Relaxed crystal structures

CaZnO2 (Pmc21), relaxed in HSE06:
{"group": "Pmc2_1", "cell": {"a": 3.531, "b": 6.091, "c": 5.37}, "sites": [["Ca", "2a", 0, 0.1885, 0], ["Zn", "2b", 0.5, 0.3338, 0.4928], ["O", "2a", 0, 0.1791, 0.5723], ["O", "2b", 0.5, 0.368, 0.1285]]}

CaMgO2 (P-4m2), relaxed in HSE06:
{"group": "P-4m2", "cell": {"a": 3.459, "c": 4.872}, "sites": [["Ca", "1a", 0, 0, 0], ["Mg", "1c", 0.5, 0.5, 0.5], ["O", "2g", 0, 0.5, 0.2852]]}

SrZnO2 (Pmc21), relaxed in HSE06:
{"group": "Pmc2_1", "cell": {"a": 3.499, "b": 5.717, "c": 5.893}, "sites": [["Sr", "2a", 0, 0.2887, 0], ["Zn", "2b", 0.5, 0.2606, 0.5289], ["O", "2a", 0, 0.1247, 0.5935], ["O", "2b", 0.5, 0.4647, 0.2596]]}

MgO (F-43m), relaxed in HSE06:
{"group": "F-43m", "cell": {"a": 4.564}, "sites": [["Mg", "4a", 0, 0, 0], ["O", "4c", 0.25, 0.25, 0.25]]}

CaCdO2 (Pmma), relaxed in HSE06:
{"group": "Pmma", "cell": {"a": 4.756, "b": 3.936, "c": 6.749}, "sites": [["Ca", "2e", 0.25, 0, 0.1754], ["Cd", "2f", 0.25, 0.5, 0.6668], ["O", "2e", 0.25, 0, 0.8336], ["O", "2f", 0.25, 0.5, 0.3385]]}

MgCdO2 (Pmc21), relaxed in HSE06:
{"group": "Pmc2_1", "cell": {"a": 3.404, "b": 5.983, "c": 5.455}, "sites": [["Mg", "2a", 0, 0.1632, 0], ["Cd", "2b", 0.5, 0.3276, 0.5025], ["O", "2a", 0, 0.1388, 0.6406], ["O", "2b", 0.5, 0.3153, 0.0945]]}

CaO (F-43m), relaxed in HSE06:
{"group": "F-43m", "cell": {"a": 5.213}, "sites": [["Ca", "4a", 0, 0, 0], ["O", "4c", 0.25, 0.25, 0.25]]}
